Relaxed point defects in AsMoTe2 (P-3m1)

Each is one defect in a periodic cell, named by the atoms that it adds and removes. Nearby atoms may have rearranged, and its site needn't be the most stable one. Unless it was free, the lattice is the bulk crystal's, which may come from another functional.

Mo in place of one As atom (As17Mo19Te36, charge +1), loosely relaxed in r2SCAN+rVV10:
72
Lattice="10.6513 0 0 5.3256 9.2243 0 0 0 18.7682" pbc="T T T"
As 9.289 1.074 0.354
As 3.607 2.123 0.531
As 12.556 5.095 0.637
As 6.994 8.427 0.594
As 9.023 5.095 0.701
As 5.477 5.169 0.678
As 10.674 8.186 0.702
As 14.184 7.951 0.82
As 7.129 2.117 0.873
Mo 11.43 1.768 0.976
Te 5.225 1.022 3.948
Te 1.592 1.075 3.898
Te 3.465 4.112 3.938
Te 10.555 4.078 3.923
Te 8.778 7.171 3.937
Te 8.749 1.01 4.012
Te 7.007 4.094 3.959
Te 5.221 7.171 3.951
Te 12.329 7.169 3.966
Mo 3.43 2.052 5.705
Mo 5.231 5.122 5.741
Mo 8.78 5.113 5.734
Mo 12.322 5.104 5.734
Mo 6.988 8.211 5.708
Mo 10.539 8.192 5.74
Mo 6.975 2.049 5.763
Mo 10.521 2.056 5.765
Mo 14.101 8.176 5.77
Te 1.673 1.03 7.514
Te 5.191 1.024 7.533
Te 3.453 4.089 7.524
Te 7.009 4.109 7.549
Te 5.25 7.175 7.543
Te 8.762 7.178 7.522
Te 12.314 7.159 7.546
Te 8.758 1.018 7.565
Te 10.552 4.109 7.551
Te 3.56 2.061 11.198
Te 7.11 2.061 11.186
Te 10.667 2.057 11.191
Te 5.338 5.133 11.192
Te 8.888 5.13 11.196
Te 12.432 5.134 11.196
Te 7.11 8.209 11.197
Te 10.658 8.206 11.195
Te 14.203 8.2 11.188
Mo 1.789 1.04 12.995
Mo 5.348 1.038 12.988
Mo 8.891 1.033 12.974
Mo 3.565 4.123 12.989
Mo 7.122 4.11 12.993
Mo 10.666 4.106 12.993
Mo 5.332 7.189 12.986
Mo 8.892 7.183 12.991
Mo 12.437 7.186 12.997
Te 10.65 2.048 14.786
Te 3.573 2.071 14.767
Te 7.127 2.052 14.779
Te 5.342 5.137 14.775
Te 8.895 5.129 14.789
Te 12.432 5.128 14.786
Te 7.106 8.201 14.772
Te 10.657 8.21 14.782
Te 14.209 8.217 14.781
As 1.983 1.063 17.71
As 3.72 4.208 18.005
As 12.433 7.2 18.045
As 5.497 1.019 18.128
As 7.262 4.061 18.124
As 5.312 7.226 18.068
As 8.907 7.189 18.097
As 10.872 3.824 18.224

Mo in place of one As atom (As17Mo19Te36, charge -1, atomic moments summing to 1.8 μB), loosely relaxed in r2SCAN+rVV10:
72
Lattice="10.6513 0 0 5.3256 9.2243 0 0 0 18.7682" pbc="T T T"
As 7.169 2.026 0.53
As 14.295 8.367 0.512
As 5.239 5.121 0.712
As 8.785 5.173 0.706
As 7.119 8.067 0.707
As 10.623 8.172 0.752
As 3.444 2.032 0.941
As 12.336 5.067 0.895
Mo 9.99 1.649 1.081
Te 1.81 1.043 4.006
Te 5.387 1.054 3.995
Te 8.986 1.089 3.982
Te 3.604 4.125 4.005
Te 7.159 4.13 3.987
Te 10.696 4.103 3.988
Te 5.384 7.207 3.988
Te 8.932 7.196 4.018
Te 12.493 7.211 3.998
Mo 3.602 2.066 5.791
Mo 7.158 2.078 5.782
Mo 10.72 2.087 5.83
Mo 8.935 5.133 5.799
Mo 12.469 5.149 5.789
Mo 5.384 5.156 5.792
Mo 7.145 8.217 5.803
Mo 10.71 8.227 5.796
Mo 14.27 8.231 5.785
Te 1.845 1.043 7.604
Te 5.389 1.057 7.585
Te 8.931 1.054 7.584
Te 3.607 4.129 7.578
Te 7.155 4.124 7.586
Te 10.713 4.141 7.609
Te 5.375 7.2 7.595
Te 8.936 7.196 7.589
Te 12.495 7.206 7.58
Te 3.549 2.056 11.145
Te 10.647 2.053 11.148
Te 5.325 5.129 11.148
Te 12.425 5.128 11.149
Te 7.103 2.056 11.153
Te 8.878 5.132 11.154
Te 7.107 8.2 11.153
Te 10.653 8.202 11.152
Te 14.206 8.205 11.156
Mo 1.776 1.033 12.937
Mo 5.322 1.035 12.938
Mo 3.55 4.106 12.94
Mo 7.102 4.115 12.942
Mo 10.655 4.106 12.941
Mo 5.335 7.179 12.944
Mo 12.43 7.178 12.943
Mo 8.881 1.037 12.951
Mo 8.884 7.182 12.951
Te 3.54 2.052 14.738
Te 7.087 2.061 14.732
Te 10.657 2.056 14.742
Te 5.317 5.125 14.736
Te 8.88 5.125 14.746
Te 12.42 5.123 14.743
Te 7.102 8.209 14.744
Te 10.657 8.207 14.743
Te 14.204 8.196 14.735
As 8.747 1.019 17.726
As 5.354 7.117 18.028
As 8.918 7.174 18.049
As 7.024 4.173 18.065
As 5.141 1.038 18.209
As 3.417 4.027 18.247
As 12.361 7.049 18.186
As 1.466 1.102 18.518
As 10.573 3.783 18.455

Mo in place of one As atom (As17Mo19Te36, charge -3), loosely relaxed in r2SCAN+rVV10:
72
Lattice="10.6513 0 0 5.3256 9.2243 0 0 0 18.7682" pbc="T T T"
As 10.664 8.211 0.593
As 7.106 2.049 0.747
As 5.32 5.131 0.72
As 8.858 5.179 0.709
As 7.142 8.163 0.721
As 14.187 8.212 0.733
As 3.563 2.027 0.845
As 12.394 5.183 0.787
Mo 10.472 2.015 1.492
Te 1.696 1.05 3.799
Te 8.971 1.069 3.845
Te 10.643 4.007 3.813
Te 5.338 1.028 3.891
Te 3.538 4.089 3.871
Te 7.117 4.104 3.858
Te 5.341 7.176 3.869
Te 8.884 7.172 3.91
Te 12.44 7.172 3.892
Mo 3.523 2.033 5.668
Mo 7.121 2.07 5.66
Mo 5.335 5.112 5.662
Mo 8.892 5.082 5.672
Mo 12.41 5.102 5.673
Mo 7.085 8.232 5.673
Mo 10.664 8.197 5.688
Mo 14.225 8.191 5.67
Mo 10.692 2.054 5.75
Te 3.553 4.092 7.447
Te 8.877 7.167 7.446
Te 1.805 1.013 7.506
Te 5.339 1.04 7.453
Te 8.875 1.018 7.47
Te 7.11 4.1 7.468
Te 10.661 4.113 7.499
Te 5.34 7.166 7.46
Te 12.446 7.168 7.461
Te 3.547 2.052 11.225
Te 7.099 2.055 11.23
Te 10.65 2.052 11.217
Te 5.319 5.122 11.225
Te 8.87 5.126 11.237
Te 12.425 5.125 11.225
Te 7.099 8.195 11.234
Te 10.646 8.2 11.23
Te 14.203 8.197 11.232
Mo 1.77 1.034 13.017
Mo 5.327 1.032 13.02
Mo 8.889 1.036 13.018
Mo 3.551 4.104 13.018
Mo 7.091 4.109 13.028
Mo 10.656 4.096 13.02
Mo 5.328 7.163 13.026
Mo 8.88 7.178 13.032
Mo 12.425 7.174 13.023
Te 3.54 2.049 14.822
Te 7.106 2.047 14.825
Te 10.65 2.049 14.83
Te 5.314 5.119 14.829
Te 8.881 5.119 14.828
Te 12.42 5.12 14.826
Te 7.098 8.209 14.828
Te 10.656 8.207 14.832
Te 14.2 8.206 14.822
As 8.903 7.198 18.005
As 5.247 1.102 18.1
As 7.106 4.096 18.145
As 12.435 7.119 18.05
As 5.326 7.201 18.15
As 3.504 4.072 18.228
As 9.053 1.136 18.401
As 10.655 3.798 18.497
As 1.482 1.214 18.571

Mo in place of one As atom (As17Mo19Te36, charge -2, atomic moments summing to 1 μB), loosely relaxed in r2SCAN+rVV10:
72
Lattice="10.6513 0 0 5.3256 9.2243 0 0 0 18.7682" pbc="T T T"
As 7.243 2.044 0.458
As 14.266 8.384 0.466
As 5.212 5.098 0.702
As 8.739 5.216 0.693
As 7.097 8.068 0.707
As 10.61 8.191 0.754
As 3.401 2.032 0.941
As 12.297 5.057 0.91
Mo 9.858 1.623 1.148
Te 1.829 1.037 4.012
Te 5.418 1.047 4.006
Te 9.023 1.094 3.98
Te 3.622 4.117 4.014
Te 7.166 4.122 3.992
Te 10.719 4.102 4.006
Te 5.398 7.188 3.998
Te 8.941 7.186 4.033
Te 12.512 7.205 4
Mo 3.62 2.059 5.797
Mo 7.174 2.094 5.793
Mo 10.767 2.096 5.839
Mo 5.397 5.141 5.802
Mo 8.939 5.118 5.807
Mo 12.493 5.147 5.797
Mo 7.153 8.216 5.812
Mo 10.724 8.213 5.796
Mo 14.287 8.214 5.786
Te 1.865 1.04 7.619
Te 5.414 1.048 7.584
Te 8.958 1.051 7.582
Te 3.621 4.117 7.588
Te 7.163 4.119 7.605
Te 10.732 4.141 7.617
Te 5.389 7.187 7.6
Te 8.947 7.187 7.587
Te 12.513 7.203 7.585
Te 3.557 2.063 11.136
Te 7.104 2.06 11.15
Te 10.653 2.058 11.141
Te 5.328 5.132 11.14
Te 12.433 5.134 11.14
Te 10.659 8.209 11.146
Te 14.205 8.21 11.15
Te 8.879 5.139 11.153
Te 7.107 8.205 11.15
Mo 1.782 1.042 12.931
Mo 5.326 1.039 12.937
Mo 3.555 4.112 12.935
Mo 7.103 4.118 12.939
Mo 10.661 4.11 12.934
Mo 5.335 7.179 12.937
Mo 8.89 7.191 12.949
Mo 12.432 7.18 12.94
Mo 8.889 1.044 12.951
Te 3.546 2.058 14.734
Te 7.091 2.066 14.73
Te 10.668 2.065 14.738
Te 5.319 5.13 14.731
Te 8.885 5.13 14.74
Te 12.424 5.128 14.739
Te 7.104 8.216 14.736
Te 10.665 8.215 14.749
Te 14.207 8.198 14.73
As 8.74 0.983 17.644
As 7.007 4.199 18.032
As 5.344 7.105 18.032
As 8.905 7.219 18.039
As 5.099 1.05 18.22
As 3.373 4.023 18.247
As 12.318 7.02 18.194
As 1.373 1.12 18.548
As 10.509 3.746 18.511

Mo in place of one Te atom (As18Mo19Te35, charge -2, atomic moments summing to 1.6 μB), relaxed in r2SCAN+rVV10:
72
Lattice="10.6513 0 0 5.3256 9.2243 0 0 0 18.7682" pbc="T T T"
As 3.505 2.038 0.616
As 7.064 2.032 0.638
As 5.287 5.103 0.62
As 8.839 5.104 0.634
As 12.394 5.094 0.614
As 7.066 8.176 0.635
As 14.168 8.174 0.635
As 10.607 2.024 0.698
As 10.622 8.181 0.655
Te 1.776 1.025 4.045
Te 5.325 1.029 4.038
Te 8.874 1.026 4.045
Te 3.547 4.099 4.046
Te 7.1 4.099 4.039
Te 10.651 4.103 4.043
Te 5.323 7.177 4.038
Te 8.874 7.175 4.048
Te 12.428 7.174 4.038
Mo 3.551 2.041 5.839
Mo 7.094 2.047 5.836
Mo 10.647 2.048 5.835
Mo 5.324 5.126 5.83
Mo 8.869 5.114 5.839
Mo 12.419 5.128 5.838
Mo 7.087 8.198 5.839
Mo 10.656 8.203 5.831
Mo 14.196 8.196 5.836
Te 1.773 1.027 7.637
Te 5.328 1.023 7.64
Te 8.877 1.027 7.637
Te 3.551 4.102 7.628
Te 7.092 4.097 7.632
Te 10.652 4.099 7.637
Te 5.317 7.171 7.633
Te 8.882 7.179 7.624
Te 12.425 7.18 7.639
Te 8.766 5.154 11.025
Te 7.073 8.088 11.029
Te 7.153 2.029 11.235
Te 3.585 2.062 11.179
Te 5.301 5.106 11.249
Te 12.46 5.149 11.177
Te 14.21 8.256 11.233
Te 10.746 2.103 11.3
Te 10.645 8.194 11.278
Mo 1.898 0.772 12.884
Mo 10.496 4.338 12.878
Mo 8.747 7.097 12.936
Mo 5.323 1.091 13.007
Mo 8.974 1.081 13.042
Mo 3.533 4.089 13.048
Mo 7.166 4.117 12.984
Mo 12.484 7.142 13.007
Mo 5.369 7.219 12.983
Mo 11.292 2.423 14.179
Te 10.606 8.172 14.694
Te 3.482 2.02 14.832
Te 7.187 2.071 14.801
Te 5.343 5.131 14.751
Te 8.847 5.12 14.826
Te 12.368 5.077 14.83
Te 7.084 8.168 14.825
Te 14.264 8.262 14.802
As 1.702 1.026 18.027
As 5.297 0.998 18.019
As 8.862 1.018 18.034
As 10.616 4.034 18.027
As 3.521 4.082 17.994
As 7.073 4.078 18.014
As 5.294 7.163 18.012
As 8.856 7.162 18.028
As 12.387 7.165 18.015

Mo in place of one Te atom (As18Mo19Te35, charge +1, atomic moments summing to 0.8 μB), loosely relaxed in r2SCAN+rVV10:
72
Lattice="10.6513 0 0 5.3256 9.2243 0 0 0 18.7682" pbc="T T T"
As 5.327 5.125 0.63
As 10.644 2.042 0.71
As 3.558 2.06 0.679
As 7.082 2.059 0.682
As 8.866 5.127 0.687
As 12.439 5.123 0.683
As 7.1 8.188 0.684
As 10.652 8.2 0.665
As 14.202 8.176 0.683
Te 1.792 1.034 4.04
Te 8.875 1.032 4.042
Te 10.66 4.123 4.039
Te 5.335 1.038 4.051
Te 3.56 4.114 4.051
Te 7.103 4.112 4.051
Te 5.331 7.182 4.051
Te 8.882 7.188 4.051
Te 12.436 7.19 4.051
Mo 3.553 2.059 5.845
Mo 7.107 2.06 5.848
Mo 10.656 2.06 5.813
Mo 8.878 5.13 5.842
Mo 12.431 5.134 5.844
Mo 7.1 8.21 5.844
Mo 10.655 8.21 5.845
Mo 14.208 8.211 5.848
Mo 5.328 5.133 5.851
Te 5.333 1.04 7.633
Te 1.763 1.051 7.626
Te 8.908 1.054 7.631
Te 3.553 4.111 7.632
Te 7.11 4.112 7.635
Te 10.659 4.093 7.624
Te 5.333 7.19 7.635
Te 8.88 7.186 7.631
Te 12.435 7.188 7.633
Te 3.489 2.037 11.134
Te 7.158 2.053 11.139
Te 8.887 5.05 11.107
Te 5.308 5.095 11.057
Te 12.397 5.058 11.123
Te 7.044 8.227 11.115
Te 10.655 8.193 11.087
Te 14.247 8.223 11.137
Mo 10.649 2.019 11.24
Mo 5.324 0.999 12.912
Mo 1.614 1.078 12.917
Mo 9.04 1.102 12.912
Mo 10.63 3.918 12.905
Mo 3.578 4.104 12.903
Mo 7.049 4.123 12.898
Mo 5.328 7.087 12.898
Mo 8.892 7.172 12.884
Mo 12.409 7.167 12.906
Te 3.532 2.038 14.678
Te 7.093 2.05 14.676
Te 5.317 5.102 14.744
Te 8.86 5.111 14.681
Te 12.414 5.092 14.673
Te 7.09 8.166 14.683
Te 10.638 8.179 14.691
Te 14.208 8.167 14.673
Te 10.638 2.032 14.903
As 3.543 4.096 18.043
As 7.12 4.091 18.047
As 5.329 7.195 18.046
As 1.776 1.028 18.096
As 5.325 1.031 18.057
As 8.869 1.02 18.097
As 10.654 4.096 18.099
As 8.877 7.172 18.066
As 12.432 7.168 18.061

Mo in place of one Te atom (As18Mo19Te35, charge -1, atomic moments summing to 0.8 μB), relaxed in r2SCAN+rVV10:
72
Lattice="10.6513 0 0 5.3256 9.2243 0 0 0 18.7682" pbc="T T T"
As 3.501 2.035 0.613
As 7.059 2.035 0.646
As 5.284 5.102 0.627
As 8.84 5.11 0.634
As 12.387 5.094 0.608
As 7.073 8.174 0.635
As 14.168 8.168 0.642
As 10.606 2.023 0.722
As 10.624 8.183 0.652
Te 1.777 1.026 4.041
Te 5.326 1.029 4.037
Te 8.876 1.026 4.042
Te 3.548 4.099 4.038
Te 7.101 4.1 4.036
Te 10.652 4.103 4.041
Te 5.325 7.177 4.036
Te 8.876 7.176 4.043
Te 12.429 7.175 4.037
Mo 3.548 2.044 5.835
Mo 7.095 2.047 5.833
Mo 10.649 2.049 5.833
Mo 5.322 5.122 5.827
Mo 8.871 5.118 5.835
Mo 12.421 5.125 5.835
Mo 7.093 8.198 5.835
Mo 10.654 8.201 5.829
Mo 14.197 8.196 5.833
Te 1.774 1.027 7.632
Te 5.328 1.025 7.633
Te 8.879 1.028 7.632
Te 3.551 4.101 7.625
Te 7.094 4.098 7.625
Te 10.652 4.1 7.633
Te 5.32 7.171 7.626
Te 8.882 7.179 7.62
Te 12.427 7.179 7.632
Te 8.765 5.161 11.04
Te 7.077 8.085 11.045
Te 7.155 2.031 11.245
Te 3.58 2.055 11.182
Te 5.282 5.098 11.237
Te 12.45 5.145 11.186
Te 10.664 8.204 11.231
Te 14.211 8.255 11.241
Te 10.745 2.1 11.278
Mo 1.885 0.783 12.891
Mo 10.493 4.318 12.886
Mo 8.809 7.133 12.932
Mo 5.324 1.054 13.001
Mo 8.996 1.092 13.04
Mo 7.132 4.133 12.985
Mo 5.363 7.185 12.985
Mo 12.453 7.161 13.001
Mo 3.523 4.08 13.053
Mo 11.307 2.432 14.182
Te 10.621 8.18 14.729
Te 3.492 2.01 14.836
Te 7.186 2.072 14.79
Te 5.325 5.123 14.773
Te 8.838 5.136 14.814
Te 12.366 5.089 14.832
Te 7.093 8.155 14.811
Te 14.263 8.259 14.794
As 1.692 1.027 18.041
As 5.297 1 18.019
As 10.611 4.023 18.04
As 3.518 4.082 17.996
As 7.071 4.079 18.023
As 5.295 7.161 18.02
As 8.86 7.165 18.024
As 12.389 7.166 18.014
As 8.862 1.018 18.058

As in place of one Mo atom (As19Mo17Te36, charge +1, atomic moments summing to 1.8 μB), loosely relaxed in r2SCAN+rVV10:
72
Lattice="10.6513 0 0 5.3256 9.2243 0 0 0 18.7682" pbc="T T T"
As 3.542 2.034 0.696
As 7.112 2.035 0.703
As 10.656 2.045 0.67
As 5.326 5.116 0.693
As 8.894 5.11 0.7
As 12.412 5.113 0.7
As 7.103 8.212 0.697
As 10.651 8.193 0.682
As 14.202 8.207 0.704
Te 5.351 1.014 3.85
Te 5.359 7.186 3.944
Te 8.934 7.215 3.877
Te 12.435 7.213 3.864
Te 1.828 0.997 4.002
Te 8.868 1.019 3.973
Te 3.528 4.091 3.966
Te 7.142 4.113 3.953
Te 10.657 4.167 3.999
Mo 3.694 1.989 5.711
Mo 7.002 2.014 5.696
Mo 5.336 5.125 5.711
Mo 8.879 5.27 5.729
Mo 12.443 5.281 5.718
Mo 7.208 8.123 5.728
Mo 14.149 8.128 5.704
Mo 10.693 8.235 5.725
As 10.727 2.121 6.209
Te 3.541 4.093 7.477
Te 7.127 4.097 7.481
Te 5.342 7.18 7.493
Te 1.955 0.929 7.606
Te 5.37 1.016 7.602
Te 8.773 0.963 7.577
Te 10.659 4.326 7.62
Te 8.935 7.22 7.593
Te 12.442 7.231 7.594
Te 3.528 2.033 11.212
Te 7.077 2.032 11.214
Te 10.627 2.032 11.206
Te 5.301 5.105 11.209
Te 8.847 5.109 11.214
Te 12.405 5.108 11.212
Te 7.074 8.177 11.214
Te 10.627 8.18 11.212
Te 14.181 8.18 11.213
Mo 1.756 1.011 13.006
Mo 5.307 1.009 13.007
Mo 8.856 1.01 13.009
Mo 3.531 4.085 13.009
Mo 7.078 4.086 13.011
Mo 10.631 4.087 13.005
Mo 5.305 7.156 13.012
Mo 8.858 7.162 13.01
Mo 12.406 7.161 13.007
Te 3.528 2.029 14.797
Te 7.075 2.029 14.799
Te 10.628 2.031 14.793
Te 5.299 5.101 14.804
Te 8.851 5.105 14.797
Te 12.403 5.105 14.796
Te 7.076 8.179 14.797
Te 10.629 8.179 14.801
Te 14.176 8.178 14.798
As 1.786 1.02 18.064
As 5.332 1.026 18.093
As 8.878 1.02 18.074
As 3.548 4.094 18.098
As 7.112 4.091 18.1
As 10.656 4.103 18.066
As 5.329 7.178 18.099
As 8.873 7.166 18.092
As 12.437 7.168 18.097

As in place of one Mo atom (As19Mo17Te36, charge -1), relaxed in r2SCAN+rVV10:
72
Lattice="10.6513 0 0 5.3256 9.2243 0 0 0 18.7682" pbc="T T T"
As 7.138 2.023 0.73
As 10.648 2.044 0.693
As 3.553 2.055 0.72
As 8.87 5.114 0.734
As 12.437 5.118 0.721
As 7.092 8.195 0.735
As 10.653 8.195 0.745
As 14.203 8.241 0.731
As 5.315 5.113 0.757
Te 1.914 0.852 3.858
Te 10.568 4.316 3.85
Te 5.367 1.021 3.971
Te 3.52 4.082 3.994
Te 7.09 4.062 4.038
Te 5.287 7.169 4.034
Te 8.916 7.205 3.958
Te 12.442 7.219 3.987
Te 9.042 1.118 4.469
As 11.449 2.518 5.665
Mo 3.592 1.984 5.768
Mo 5.303 5.101 5.795
Mo 8.84 5.216 5.765
Mo 12.38 5.178 5.766
Mo 7.151 8.114 5.766
Mo 10.658 8.217 5.807
Mo 6.977 2.028 5.869
Mo 14.141 8.097 5.873
Te 1.783 0.883 7.568
Te 3.503 4.073 7.561
Te 7.091 4.109 7.581
Te 10.53 4.185 7.577
Te 5.333 7.142 7.587
Te 8.894 7.191 7.601
Te 5.275 1.007 7.671
Te 12.38 7.14 7.655
Te 8.661 0.896 7.805
Te 3.53 2.039 11.136
Te 7.088 2.042 11.132
Te 10.637 2.037 11.138
Te 5.312 5.112 11.14
Te 8.861 5.114 11.142
Te 12.412 5.107 11.136
Te 7.087 8.186 11.141
Te 10.634 8.185 11.14
Te 14.193 8.184 11.131
Mo 1.766 1.014 12.935
Mo 5.315 1.02 12.927
Mo 8.86 1.012 12.927
Mo 3.538 4.089 12.933
Mo 7.092 4.09 12.937
Mo 10.641 4.094 12.934
Mo 5.316 7.166 12.937
Mo 8.864 7.165 12.938
Mo 12.42 7.163 12.928
Te 3.539 2.037 14.727
Te 7.086 2.036 14.725
Te 10.635 2.037 14.723
Te 5.312 5.112 14.727
Te 8.862 5.112 14.731
Te 12.414 5.114 14.726
Te 7.087 8.188 14.731
Te 10.642 8.19 14.722
Te 14.186 8.186 14.725
As 1.791 1.011 18.103
As 5.345 1.018 18.129
As 8.89 1.029 18.061
As 3.566 4.105 18.1
As 7.087 4.095 18.132
As 10.651 4.116 18.104
As 5.318 7.159 18.133
As 8.877 7.172 18.129
As 12.436 7.189 18.13

As in place of one Mo atom (As19Mo17Te36, charge -3), relaxed in r2SCAN+rVV10:
72
Lattice="10.6513 0 0 5.3256 9.2243 0 0 0 18.7682" pbc="T T T"
As 3.553 2.063 0.735
As 7.1 2.052 0.748
As 10.652 2.024 0.762
As 5.313 5.121 0.766
As 12.429 5.103 0.819
As 7.093 8.203 0.791
As 10.645 8.205 0.798
As 14.202 8.194 0.776
As 8.859 5.106 0.852
Te 1.963 1.015 3.919
Te 5.37 1.016 3.936
Te 8.74 1.025 3.95
Te 7.075 4.132 4.032
Te 10.633 4.159 4.007
Te 5.329 7.204 4.036
Te 8.893 7.187 4.041
Te 12.425 7.217 3.968
Te 3.503 4.096 4.079
Mo 3.71 1.961 5.811
Mo 6.973 2.068 5.815
Mo 5.307 5.158 5.813
Mo 8.855 5.157 5.801
Mo 12.364 5.255 5.796
Mo 7.149 8.247 5.817
Mo 10.701 8.246 5.81
Mo 14.134 8.19 5.818
As 10.7 1.175 5.854
Te 3.492 4.097 7.535
Te 7.084 4.136 7.588
Te 10.635 4.139 7.58
Te 5.327 7.197 7.597
Te 8.903 7.171 7.578
Te 12.413 7.192 7.648
Te 1.991 0.997 7.733
Te 5.366 1.01 7.687
Te 8.715 1.007 7.705
Te 10.652 2.044 11.1
Te 3.552 2.051 11.106
Te 7.105 2.051 11.111
Te 5.324 5.126 11.089
Te 8.873 5.117 11.085
Te 12.426 5.117 11.093
Te 7.099 8.186 11.106
Te 10.651 8.195 11.097
Te 14.205 8.198 11.097
Mo 1.78 1.024 12.902
Mo 5.324 1.026 12.901
Mo 8.887 1.021 12.904
Mo 3.56 4.101 12.907
Mo 7.1 4.109 12.906
Mo 10.648 4.1 12.893
Mo 5.32 7.172 12.902
Mo 8.881 7.164 12.9
Mo 12.434 7.175 12.896
Te 3.551 2.047 14.699
Te 7.101 2.047 14.693
Te 10.654 2.05 14.698
Te 5.326 5.124 14.703
Te 8.877 5.116 14.697
Te 12.422 5.119 14.688
Te 7.101 8.19 14.691
Te 10.652 8.193 14.691
Te 14.199 8.194 14.698
As 1.783 1.01 18.139
As 5.334 1.008 18.14
As 8.876 1.012 18.137
As 3.545 4.123 18.12
As 7.098 4.114 18.145
As 10.636 4.116 18.204
As 8.879 7.146 18.205
As 5.327 7.174 18.153
As 12.417 7.155 18.19

As in place of one Mo atom (As19Mo17Te36, charge -2, atomic moments summing to 0.8 μB), relaxed in r2SCAN+rVV10:
72
Lattice="10.6513 0 0 5.3256 9.2243 0 0 0 18.7682" pbc="T T T"
As 7.124 2.03 0.748
As 10.651 2.045 0.72
As 3.548 2.056 0.731
As 8.867 5.117 0.734
As 12.433 5.114 0.734
As 7.093 8.192 0.734
As 10.649 8.195 0.75
As 5.311 5.112 0.76
As 14.2 8.225 0.751
Te 1.905 0.864 3.864
Te 10.575 4.301 3.856
Te 5.351 1.019 3.972
Te 3.53 4.086 4.02
Te 7.103 4.071 4.048
Te 5.305 7.175 4.043
Te 8.915 7.203 3.964
Te 12.436 7.202 3.987
Te 8.953 1.063 4.284
As 11.4 2.491 5.71
Mo 3.58 1.978 5.779
Mo 6.991 2.012 5.847
Mo 5.315 5.109 5.805
Mo 8.852 5.228 5.789
Mo 12.372 5.171 5.778
Mo 7.168 8.117 5.79
Mo 14.134 8.116 5.849
Mo 10.668 8.219 5.807
Te 1.813 0.898 7.633
Te 3.512 4.076 7.559
Te 7.104 4.096 7.576
Te 10.561 4.203 7.64
Te 5.328 7.161 7.582
Te 8.907 7.197 7.622
Te 12.392 7.15 7.642
Te 8.719 0.928 7.743
Te 5.29 1.008 7.656
Te 3.53 2.036 11.125
Te 7.088 2.04 11.117
Te 10.638 2.039 11.138
Te 5.311 5.112 11.141
Te 8.861 5.115 11.131
Te 12.409 5.109 11.126
Te 7.088 8.186 11.131
Te 10.633 8.185 11.135
Te 14.189 8.187 11.116
Mo 1.773 1.008 12.931
Mo 5.314 1.025 12.922
Mo 8.853 1.008 12.918
Mo 3.528 4.083 12.926
Mo 7.1 4.086 12.934
Mo 10.638 4.103 12.931
Mo 5.314 7.177 12.933
Mo 8.859 7.163 12.934
Mo 12.423 7.163 12.923
Te 3.539 2.037 14.725
Te 7.087 2.034 14.722
Te 10.632 2.036 14.711
Te 5.308 5.111 14.713
Te 8.861 5.113 14.73
Te 12.414 5.115 14.724
Te 7.086 8.187 14.73
Te 10.643 8.191 14.712
Te 14.185 8.19 14.723
As 1.784 1.015 18.112
As 5.34 1.02 18.135
As 8.884 1.026 18.094
As 3.56 4.103 18.105
As 7.081 4.093 18.131
As 10.65 4.109 18.114
As 5.312 7.158 18.134
As 8.881 7.175 18.124
As 12.432 7.184 18.137

As in place of one Te atom (As19Mo18Te35, charge +1), relaxed in r2SCAN+rVV10:
72
Lattice="10.6513 0 0 5.3256 9.2243 0 0 0 18.7682" pbc="T T T"
As 3.548 2.048 0.648
As 7.119 2.043 0.644
As 12.422 5.12 0.649
As 7.104 8.21 0.649
As 14.207 8.215 0.643
As 10.657 2.049 0.661
As 5.325 5.126 0.662
As 8.885 5.119 0.651
As 10.656 8.201 0.65
Te 1.794 1.043 3.954
Te 5.344 1.042 3.953
Te 8.894 1.041 3.955
Te 3.569 4.117 3.953
Te 7.118 4.116 3.953
Te 10.67 4.117 3.954
Te 5.344 7.191 3.953
Te 8.895 7.191 3.953
Te 12.446 7.192 3.953
Mo 3.562 2.061 5.741
Mo 7.111 2.061 5.742
Mo 10.662 2.06 5.742
Mo 5.337 5.136 5.742
Mo 8.887 5.135 5.741
Mo 12.438 5.135 5.741
Mo 7.112 8.209 5.741
Mo 10.663 8.21 5.74
Mo 14.213 8.208 5.742
Te 1.79 1.039 7.544
Te 5.34 1.038 7.545
Te 8.889 1.037 7.545
Te 3.565 4.114 7.545
Te 7.115 4.114 7.545
Te 10.665 4.114 7.545
Te 5.341 7.188 7.545
Te 8.891 7.189 7.544
Te 12.441 7.188 7.545
Te 10.626 2.01 11.209
Te 3.53 2.014 11.287
Te 7.077 2.014 11.285
Te 5.301 5.085 11.264
Te 8.848 5.084 11.286
Te 12.407 5.086 11.286
Te 7.072 8.159 11.285
Te 10.629 8.161 11.281
Te 14.181 8.156 11.287
Mo 1.707 1.02 13.067
Mo 5.309 0.984 13.089
Mo 8.903 1.018 13.072
Mo 10.632 4.01 13.065
Mo 3.546 4.075 13.084
Mo 7.063 4.072 13.082
Mo 5.305 7.121 13.084
Mo 8.86 7.147 13.083
Mo 12.4 7.144 13.088
As 10.623 2.01 14.631
Te 3.494 2.009 14.848
Te 8.865 5.06 14.842
Te 12.382 5.058 14.846
Te 7.059 8.189 14.847
Te 7.103 2.007 14.852
Te 5.299 5.084 14.876
Te 10.621 8.157 14.867
Te 14.186 8.183 14.851
As 1.771 1.037 18.032
As 5.335 1.031 18.044
As 8.902 1.04 18.022
As 3.556 4.104 18.05
As 10.657 4.088 18.033
As 5.334 7.176 18.05
As 8.881 7.175 18.05
As 12.436 7.177 18.045
As 7.104 4.106 18.053
